Relaxed crystal structures

Sr2TmTaO6 (P21/c), relaxed in PBE:
{"group": "P2_1/c", "cell": {"a": 5.816, "b": 5.884, "c": 10.085, "beta": 125.06}, "sites": [["Sr", "4e", 0.2573, 0.0337, 0.7497], ["Tm", "2a", 0, 0, 0], ["Ta", "2d", 0.5, 0, 0.5], ["O", "4e", 0.1861, 0.0213, 0.2632], ["O", "4e", 0.2659, 0.7015, 0.0393], ["O", "4e", 0.3431, 0.2259, 0.0424]]}

Ca2LuTaO6 (P21/c), relaxed in PBE:
{"group": "P2_1/n", "cell": {"a": 5.599, "b": 5.806, "c": 8.058, "beta": 90.08}, "sites": [["Ca", "4e", 0.5139, 0.5516, 0.2525], ["Lu", "2c", 0, 0.5, 0], ["Ta", "2b", 0.5, 0, 0], ["O", "4e", 0.2104, 0.1877, 0.9466], ["O", "4e", 0.3168, 0.7135, 0.9382], ["O", "4e", 0.3916, 0.9566, 0.2362]]}

LiLa2TaO6 (P21/c), relaxed in PBE:
{"group": "P2_1/n", "cell": {"a": 5.651, "b": 5.855, "c": 8.019, "beta": 89.55}, "sites": [["La", "4e", 0.5121, 0.5548, 0.2524], ["Li", "2c", 0, 0.5, 0], ["Ta", "2b", 0.5, 0, 0], ["O", "4e", 0.2123, 0.1863, 0.952], ["O", "4e", 0.3168, 0.7161, 0.9435], ["O", "4e", 0.3998, 0.9633, 0.2387]]}

LaHfTaO6 (P312), relaxed in PBE:
{"group": "P312", "cell": {"a": 5.422, "c": 5.159}, "sites": [["La", "1a", 0, 0, 0], ["Hf", "1d", "1/3", "2/3", 0.5], ["Ta", "1f", "2/3", "1/3", 0.5], ["O", "6l", 0.3728, 0.012, 0.2851]]}

YHfTaO6 (P312), relaxed in PBE:
{"group": "P312", "cell": {"a": 5.367, "c": 4.849}, "sites": [["Y", "1a", 0, 0, 0], ["Hf", "1d", "1/3", "2/3", 0.5], ["Ta", "1f", "2/3", "1/3", 0.5], ["O", "6l", 0.3606, 0.0124, 0.2752]]}

Ba2LaTaO6 (P21/c), relaxed in PBE:
{"group": "P2_1/n", "cell": {"a": 6.175, "b": 6.141, "c": 8.672, "beta": 90.56}, "sites": [["Ba", "4e", 0.5068, 0.5149, 0.2485], ["La", "2c", 0, 0.5, 0], ["Ta", "2b", 0.5, 0, 0], ["O", "4e", 0.2559, 0.2121, 0.9619], ["O", "4e", 0.2927, 0.7509, 0.9604], ["O", "4e", 0.4288, 0.9896, 0.2267]]}
